Relaxed surfaces of RhSi2 (Fm-3m)

Miller indices refer to the conventional cell with roughly a = 5.6 Å. A slab's termination, or an adsorbate's site, needn't be the most stable one. Unless it was free, the lattice is the bulk crystal's, which may come from another functional.

A (111) slab (5 Rh and 10 Si atoms), relaxed in r2SCAN:
15
Lattice="3.99 0 0 -1.995 3.4555 0 0 0 29.0003" pbc="T T F"
Si 1.995 1.152 7.353
Rh 0 0 8.002
Si 0 2.304 8.821
Si 0 0 10.405
Rh 0 2.304 11.247
Si 1.995 1.152 12.057
Si 0 2.304 13.702
Rh 1.995 1.152 14.5
Si 0 0 15.298
Si 1.995 1.152 16.944
Rh 0 0 17.753
Si 0 2.304 18.595
Si 0 0 20.179
Rh 0 2.304 20.998
Si 1.995 1.152 21.647

A (110) slab (16 Rh and 32 Si atoms), relaxed in r2SCAN with the first 18 atoms held:
48
Lattice="3.99 0 0 0 11.2855 0 0 0 30.3001" pbc="T T F"
Si 0 1.411 13.155
Rh 1.995 2.821 13.155
Si 0 4.232 13.155
Si 0 7.053 13.155
Rh 1.995 8.464 13.155
Si 0 9.875 13.155
Rh 0 0 15.15
Si 1.995 1.411 15.15
Si 1.995 4.232 15.15
Rh 0 5.643 15.15
Si 1.995 7.053 15.15
Si 1.995 9.875 15.15
Si 0 1.411 17.145
Rh 1.995 2.821 17.145
Si 0 4.232 17.145
Si 0 7.053 17.145
Rh 1.995 8.464 17.145
Si 0 9.875 17.145
Rh 0 0 7.323
Si 1.995 1.338 7.42
Si 1.995 9.947 7.42
Si 0 1.485 9.186
Rh 1.995 2.931 9.165
Si 0 4.341 9.152
Si 0 6.945 9.152
Rh 1.995 8.354 9.165
Si 0 9.8 9.186
Rh 0 0 11.131
Si 1.995 1.446 11.113
Si 1.995 9.839 11.113
Si 1.995 4.26 11.181
Rh 0 5.643 11.24
Si 1.995 7.025 11.181
Rh 0 0 19.06
Si 1.995 1.382 19.119
Si 1.995 9.903 19.119
Si 1.995 4.197 19.187
Rh 0 5.643 19.169
Si 1.995 7.089 19.187
Si 0 1.302 21.149
Rh 1.995 2.711 21.135
Si 0 4.158 21.114
Si 0 7.128 21.114
Rh 1.995 8.574 21.135
Si 0 9.983 21.149
Si 1.995 4.305 22.88
Si 1.995 6.981 22.88
Rh 0 5.643 22.977
